Relaxed structures from a DFT study of V on Ge's site at the coherent twin boundary on (111) in Ge (Fd-3m)

They can include metastable forms, forms that only their symmetry keeps from distorting, and reference structures, such as a clean host or a free molecule. Many lattices were held, and may come from another functional. Learned potentials proposed many of the starting structures, and made any amorphous part.

A periodic cell with the fault and a point defect at one site (239 Ge and 1 V atoms, charge +1, net moment 2 μB), relaxed in r2SCAN:
240
Lattice="12.0491 -6.9566 0 0 13.9131 0 0 0 32.8123" pbc="T T T"
Ge 10.04 -3.487 -0.002
Ge 4.007 0.004 -0.002
Ge 2.007 3.468 -0.003
Ge 10.047 3.481 -0.003
Ge 8.038 6.96 -0.003
Ge 2 10.438 -0.002
Ge 8.038 0.003 2.448
Ge 6.024 3.478 2.449
Ge 4.022 6.96 2.448
Ge 6.035 -3.478 2.45
Ge 10.057 -3.459 2.459
V 0.002 0.001 2.451
Ge 4.03 -0.014 2.459
Ge 2.002 3.497 2.459
Ge 10.026 3.48 2.458
Ge 8.027 6.943 2.458
Ge 0.006 6.965 2.45
Ge 2.033 10.44 2.459
Ge 8.042 -4.641 3.259
Ge 2.019 -1.162 3.269
Ge 6.039 -1.161 3.263
Ge 10.037 -1.146 3.264
Ge 0.003 2.329 3.269
Ge 4.011 2.316 3.258
Ge 8.024 2.31 3.263
Ge 2.014 5.81 3.263
Ge 6.013 5.794 3.264
Ge 10.03 5.791 3.268
Ge 0.002 9.285 3.259
Ge 4.026 9.266 3.264
Ge 8.048 -4.635 5.715
Ge 2.038 -1.166 5.714
Ge 6.035 -1.156 5.718
Ge 10.052 -1.151 5.719
Ge 0.01 2.347 5.714
Ge 4.021 2.322 5.714
Ge 8.039 2.324 5.718
Ge 2.016 5.804 5.718
Ge 6.032 5.8 5.718
Ge 10.03 5.791 5.713
Ge 0.01 9.287 5.715
Ge 4.029 9.281 5.719
Ge 10.052 -5.8 6.539
Ge 8.038 -2.318 6.544
Ge 2.005 1.158 6.538
Ge 6.025 1.16 6.544
Ge 10.045 1.165 6.544
Ge 4.018 4.638 6.544
Ge 2.012 8.12 6.544
Ge 6.031 8.117 6.544
Ge 0.004 11.605 6.539
Ge 4.027 -2.322 6.563
Ge 0.003 4.649 6.563
Ge 8.028 4.635 6.563
Ge 10.045 -5.796 9.013
Ge 4.027 -2.322 9.032
Ge 8.037 -2.317 9.02
Ge 2.01 1.161 9.012
Ge 6.026 1.16 9.019
Ge 10.044 1.163 9.019
Ge 0.003 4.648 9.032
Ge 4.017 4.639 9.019
Ge 8.028 4.635 9.031
Ge 2.012 8.119 9.02
Ge 6.029 8.117 9.019
Ge 0.003 11.597 9.013
Ge 8.043 -4.634 9.846
Ge 2.017 -1.155 9.845
Ge 0.008 2.324 9.845
Ge 4.022 2.322 9.845
Ge 10.048 5.801 9.845
Ge 0.008 9.283 9.846
Ge 6.037 -1.154 9.853
Ge 10.046 -1.151 9.853
Ge 8.039 2.319 9.852
Ge 2.019 5.805 9.852
Ge 6.028 5.803 9.852
Ge 4.026 9.276 9.853
Ge 8.036 -4.637 12.299
Ge 2.01 -1.158 12.298
Ge 6.028 -1.157 12.304
Ge 10.041 -1.157 12.304
Ge 0.002 2.32 12.298
Ge 4.018 2.32 12.299
Ge 8.035 2.318 12.304
Ge 2.012 5.799 12.304
Ge 6.025 5.8 12.304
Ge 10.043 5.798 12.298
Ge 0.002 9.278 12.299
Ge 4.018 9.275 12.304
Ge 6.03 -3.476 13.12
Ge 10.046 -3.476 13.12
Ge 0.005 0.003 13.119
Ge 4.02 0.003 13.121
Ge 8.037 0.003 13.127
Ge 2.012 3.48 13.121
Ge 6.028 3.481 13.12
Ge 10.046 3.482 13.121
Ge 0.005 6.96 13.12
Ge 4.021 6.959 13.127
Ge 8.038 6.959 13.121
Ge 2.012 10.438 13.12
Ge 6.025 -3.478 15.576
Ge 10.041 -3.479 15.576
Ge 0 0 15.575
Ge 4.016 0 15.576
Ge 8.032 0 15.581
Ge 2.008 3.478 15.576
Ge 6.024 3.478 15.576
Ge 10.041 3.478 15.577
Ge 0 6.957 15.576
Ge 4.016 6.956 15.581
Ge 8.033 6.957 15.577
Ge 2.008 10.435 15.576
Ge 10.043 -5.796 16.396
Ge 4.018 -2.318 16.396
Ge 8.034 -2.319 16.397
Ge 2.009 1.16 16.396
Ge 6.025 1.161 16.397
Ge 10.043 1.161 16.397
Ge 0.001 4.639 16.396
Ge 4.018 4.638 16.397
Ge 8.034 4.639 16.396
Ge 2.009 8.118 16.397
Ge 6.027 8.117 16.397
Ge 0.001 11.596 16.396
Ge 8.029 -2.322 18.852
Ge 12.046 -2.321 18.852
Ge 2.005 1.157 18.852
Ge 6.021 1.158 18.852
Ge 10.038 1.158 18.852
Ge 4.013 4.635 18.852
Ge 8.03 4.636 18.852
Ge 12.046 4.636 18.852
Ge 2.004 8.114 18.852
Ge 6.022 8.115 18.852
Ge 10.038 8.114 18.852
Ge 4.013 11.592 18.852
Ge 8.032 -4.638 19.674
Ge 2.007 -1.16 19.673
Ge 6.024 -1.16 19.671
Ge 10.04 -1.16 19.671
Ge -0.001 2.318 19.673
Ge 4.015 2.318 19.674
Ge 8.032 2.318 19.671
Ge 2.008 5.796 19.671
Ge 6.024 5.797 19.671
Ge 10.04 5.797 19.673
Ge -0.001 9.275 19.673
Ge 4.015 9.275 19.671
Ge 12.043 -4.641 22.125
Ge 6.018 -1.162 22.123
Ge 10.034 -1.164 22.123
Ge 4.01 2.315 22.126
Ge 8.027 2.315 22.123
Ge 12.043 2.315 22.126
Ge 2.003 5.793 22.123
Ge 6.018 5.795 22.123
Ge 10.035 5.794 22.126
Ge 4.009 9.271 22.123
Ge 8.026 9.272 22.126
Ge 2.002 12.75 22.125
Ge 12.047 -0.004 22.949
Ge 6.025 3.478 22.949
Ge 6.02 10.435 22.949
Ge 10.039 -3.479 22.952
Ge 4.015 -0.001 22.952
Ge 8.031 -0.001 22.952
Ge 2.006 3.478 22.952
Ge 10.039 3.477 22.952
Ge 4.014 6.955 22.952
Ge 8.03 6.955 22.952
Ge 12.047 6.956 22.953
Ge 2.007 10.433 22.952
Ge 10.038 -3.48 25.426
Ge 4.014 -0.001 25.426
Ge 8.03 -0.001 25.427
Ge 12.046 -0.006 25.422
Ge 2.006 3.477 25.426
Ge 6.026 3.479 25.421
Ge 10.038 3.476 25.426
Ge 4.014 6.955 25.427
Ge 8.029 6.955 25.426
Ge 12.046 6.955 25.428
Ge 2.005 10.433 25.426
Ge 6.018 10.436 25.422
Ge 4.014 2.318 26.246
Ge 12.041 2.308 26.247
Ge 8.02 9.274 26.247
Ge 12.042 -4.641 26.256
Ge 6.016 -1.163 26.256
Ge 10.033 -1.165 26.256
Ge 8.026 2.315 26.256
Ge 2.001 5.792 26.256
Ge 6.018 5.793 26.256
Ge 10.033 5.792 26.256
Ge 4.008 9.271 26.256
Ge 2.001 12.749 26.256
Ge 8.025 -4.634 28.696
Ge 12.048 -4.64 28.708
Ge 6.022 -1.159 28.709
Ge 10.04 -1.162 28.709
Ge 4.022 2.322 28.695
Ge 8.033 2.319 28.709
Ge 2.007 5.795 28.709
Ge 6.024 5.797 28.709
Ge 10.04 5.797 28.708
Ge -0.001 9.267 28.696
Ge 4.014 9.275 28.709
Ge 2.005 12.754 28.708
Ge 8.026 -2.322 29.53
Ge 12.044 -2.324 29.533
Ge 2.016 1.164 29.517
Ge 6.02 1.158 29.53
Ge 10.037 1.155 29.53
Ge 4.013 4.635 29.53
Ge 8.029 4.636 29.533
Ge 12.044 4.621 29.517
Ge 2.002 8.112 29.53
Ge 6.019 8.115 29.53
Ge 10.024 8.12 29.517
Ge 4.01 11.592 29.533
Ge 10.051 -5.802 31.966
Ge 4.014 -2.315 31.99
Ge 8.038 -2.322 31.988
Ge 1.998 1.153 31.966
Ge 6.02 1.158 31.988
Ge 10.043 1.164 31.988
Ge 0.002 4.634 31.99
Ge 4.013 4.635 31.988
Ge 8.038 4.641 31.99
Ge 2.008 8.122 31.988
Ge 6.03 8.115 31.988
Ge 0.001 11.606 31.966
Ge 8.031 -0.001 32.803
Ge 12.048 -0.003 32.804
Ge 6.025 3.478 32.804
Ge 4.015 6.955 32.803
Ge 12.047 6.955 32.796
Ge 6.021 10.435 32.804

A periodic cell with the fault and a point defect at one site (239 Ge and 1 V atoms, charge +1, net moment 2 μB), relaxed in r2SCAN:
240
Lattice="12.0491 -6.9566 0 0 13.9131 0 0 0 32.8123" pbc="T T T"
Ge 6.031 -3.476 2.445
Ge 10.053 -3.48 2.44
Ge 4.015 -0.002 2.44
Ge 8.038 0.003 2.448
Ge 2.006 3.477 2.44
Ge 6.028 3.48 2.446
Ge 10.046 3.491 2.441
Ge 0.005 6.961 2.445
Ge 4.022 6.96 2.448
Ge 8.046 6.954 2.441
Ge 2.013 10.446 2.44
Ge 0.006 0.003 2.453
Ge 8.038 -4.64 3.261
Ge 2 -1.153 3.285
Ge 6.022 -1.157 3.263
Ge 10.044 -1.164 3.262
Ge 0.002 2.309 3.285
Ge 4.014 2.318 3.261
Ge 8.039 2.324 3.263
Ge 2.009 5.793 3.263
Ge 6.032 5.8 3.263
Ge 10.056 5.806 3.286
Ge 0.001 9.281 3.261
Ge 4.014 9.28 3.262
Ge 8.043 -4.634 5.715
Ge 2.029 -1.162 5.73
Ge 6.033 -1.157 5.717
Ge 10.05 -1.153 5.717
Ge 0.009 2.338 5.73
Ge 4.023 2.323 5.715
Ge 8.039 2.324 5.717
Ge 2.015 5.803 5.717
Ge 6.032 5.8 5.717
Ge 10.036 5.794 5.731
Ge 0.009 9.282 5.715
Ge 4.027 9.28 5.717
Ge 10.046 -5.796 6.545
Ge 8.037 -2.317 6.545
Ge 2.011 1.161 6.546
Ge 6.027 1.16 6.544
Ge 10.043 1.163 6.545
Ge 4.018 4.639 6.544
Ge 2.012 8.119 6.545
Ge 6.029 8.116 6.545
Ge 0.003 11.598 6.545
Ge 4.027 -2.322 6.559
Ge 0.003 4.648 6.559
Ge 8.029 4.635 6.56
Ge 10.041 -5.796 9.019
Ge 4.023 -2.321 9.029
Ge 8.035 -2.318 9.02
Ge 2.01 1.161 9.02
Ge 6.026 1.159 9.02
Ge 10.042 1.161 9.02
Ge 0.001 4.644 9.029
Ge 4.017 4.638 9.019
Ge 8.029 4.636 9.03
Ge 2.01 8.118 9.02
Ge 6.027 8.116 9.02
Ge 0.002 11.594 9.019
Ge 8.039 -4.634 9.849
Ge 2.015 -1.156 9.848
Ge 0.006 2.323 9.848
Ge 4.023 2.323 9.848
Ge 10.047 5.8 9.847
Ge 0.006 9.279 9.849
Ge 6.034 -1.155 9.851
Ge 10.045 -1.154 9.851
Ge 8.038 2.32 9.852
Ge 2.016 5.803 9.851
Ge 6.028 5.801 9.852
Ge 4.023 9.276 9.851
Ge 8.033 -4.637 12.301
Ge 2.009 -1.159 12.3
Ge 6.026 -1.158 12.303
Ge 10.04 -1.159 12.303
Ge 0 2.319 12.3
Ge 4.017 2.319 12.301
Ge 8.033 2.317 12.303
Ge 2.01 5.798 12.303
Ge 6.024 5.798 12.303
Ge 10.041 5.797 12.3
Ge 0.001 9.275 12.301
Ge 4.017 9.274 12.303
Ge 6.028 -3.477 13.121
Ge 10.044 -3.477 13.121
Ge 0.003 0.002 13.121
Ge 4.019 0.002 13.121
Ge 8.036 0.002 13.126
Ge 2.011 3.48 13.121
Ge 6.028 3.48 13.121
Ge 10.044 3.48 13.121
Ge 0.003 6.958 13.121
Ge 4.019 6.958 13.126
Ge 8.036 6.958 13.121
Ge 2.011 10.437 13.121
Ge 6.023 -3.479 15.577
Ge 10.04 -3.479 15.577
Ge 4.015 -0.001 15.577
Ge 8.032 -0.001 15.58
Ge 2.007 3.477 15.577
Ge 6.024 3.478 15.577
Ge 10.04 3.478 15.577
Ge -0.001 6.956 15.577
Ge 4.015 6.956 15.58
Ge 8.032 6.956 15.577
Ge 12.048 6.956 15.577
Ge 2.007 10.434 15.577
Ge 10.041 -5.797 16.397
Ge 4.016 -2.319 16.397
Ge 8.033 -2.319 16.397
Ge 2.009 1.16 16.397
Ge 6.025 1.16 16.397
Ge 10.042 1.16 16.397
Ge 0 4.638 16.397
Ge 4.017 4.637 16.397
Ge 8.033 4.638 16.397
Ge 2.008 8.116 16.397
Ge 6.025 8.117 16.397
Ge 0 11.594 16.397
Ge 8.029 -2.322 18.852
Ge 12.045 -2.322 18.853
Ge 2.005 1.157 18.853
Ge 6.021 1.158 18.852
Ge 10.038 1.157 18.853
Ge 4.013 4.635 18.852
Ge 8.03 4.636 18.853
Ge 12.045 4.635 18.853
Ge 2.004 8.114 18.852
Ge 6.021 8.115 18.853
Ge 10.037 8.114 18.853
Ge 4.012 11.592 18.853
Ge 12.048 -4.639 19.673
Ge 6.023 -1.159 19.671
Ge 10.039 -1.161 19.671
Ge 4.015 2.318 19.673
Ge 8.032 2.318 19.672
Ge 12.048 2.318 19.674
Ge 2.008 5.796 19.671
Ge 6.023 5.797 19.672
Ge 10.04 5.796 19.673
Ge 4.014 9.274 19.671
Ge 8.031 9.274 19.674
Ge 2.006 12.753 19.673
Ge 12.043 -4.642 22.125
Ge 6.018 -1.161 22.123
Ge 10.033 -1.165 22.123
Ge 4.012 2.316 22.126
Ge 8.029 2.315 22.124
Ge 12.043 2.314 22.126
Ge 2.004 5.792 22.123
Ge 6.019 5.796 22.124
Ge 10.035 5.794 22.126
Ge 4.008 9.271 22.123
Ge 8.026 9.272 22.126
Ge 2.002 12.75 22.126
Ge 12.048 -0.005 22.947
Ge 6.026 3.479 22.948
Ge 6.019 10.436 22.947
Ge 10.039 -3.48 22.952
Ge 4.014 -0.001 22.952
Ge 8.031 -0.001 22.952
Ge 2.006 3.477 22.952
Ge 10.04 3.477 22.953
Ge 4.014 6.955 22.952
Ge 8.031 6.956 22.953
Ge 12.047 6.955 22.955
Ge 2.006 10.434 22.952
Ge 10.038 -3.482 25.426
Ge 4.012 -0.001 25.426
Ge 8.03 -0.002 25.427
Ge 12.047 -0.01 25.419
Ge 2.006 3.475 25.426
Ge 6.029 3.481 25.42
Ge 10.04 3.478 25.427
Ge 4.014 6.955 25.427
Ge 8.032 6.956 25.427
Ge 12.046 6.955 25.429
Ge 2.004 10.434 25.426
Ge 6.015 10.438 25.419
Ge 4.017 2.319 26.244
Ge 12.042 2.304 26.244
Ge 8.016 9.276 26.244
Ge 12.042 -4.642 26.261
Ge 6.015 -1.162 26.255
Ge 10.033 -1.166 26.255
Ge 8.028 2.315 26.255
Ge 2.002 5.79 26.255
Ge 6.019 5.794 26.255
Ge 10.034 5.793 26.262
Ge 4.006 9.271 26.255
Ge 2.001 12.75 26.261
Ge 8.025 -4.633 28.69
Ge 2 -1.155 28.713
Ge 6.02 -1.159 28.709
Ge 10.042 -1.162 28.709
Ge 0 2.309 28.713
Ge 4.024 2.323 28.691
Ge 8.035 2.321 28.709
Ge 2.007 5.793 28.709
Ge 6.028 5.798 28.709
Ge 10.048 5.801 28.714
Ge 0 9.266 28.69
Ge 4.014 9.277 28.709
Ge 8.025 -2.321 29.528
Ge 12.044 -2.328 29.533
Ge 2.024 1.169 29.532
Ge 6.022 1.16 29.528
Ge 10.038 1.155 29.529
Ge 4.015 4.635 29.528
Ge 8.034 4.638 29.534
Ge 12.045 4.612 29.531
Ge 2.003 8.11 29.528
Ge 6.02 8.116 29.529
Ge 10.017 8.125 29.531
Ge 4.006 11.595 29.533
Ge 10.034 -5.792 31.979
Ge 4.011 -2.313 31.991
Ge 8.026 -2.307 31.986
Ge 10.038 1.148 31.987
Ge 2.02 1.166 31.981
Ge 6.04 1.164 31.986
Ge 0.002 4.63 31.991
Ge 4.028 4.649 31.986
Ge 8.042 4.643 31.992
Ge 2.016 8.104 31.986
Ge 6.014 8.119 31.987
Ge 0.001 11.586 31.979
Ge 10.021 -3.48 32.791
V 0 0 32.797
Ge 4.025 0.017 32.791
Ge 8.032 -0.001 32.803
Ge 2.027 3.478 32.791
Ge 6.03 3.481 32.8
Ge 10.051 3.462 32.791
Ge -0.001 6.95 32.8
Ge 4.015 6.956 32.803
Ge 8.024 6.973 32.791
Ge 1.996 10.418 32.791
Ge 6.019 10.437 32.8
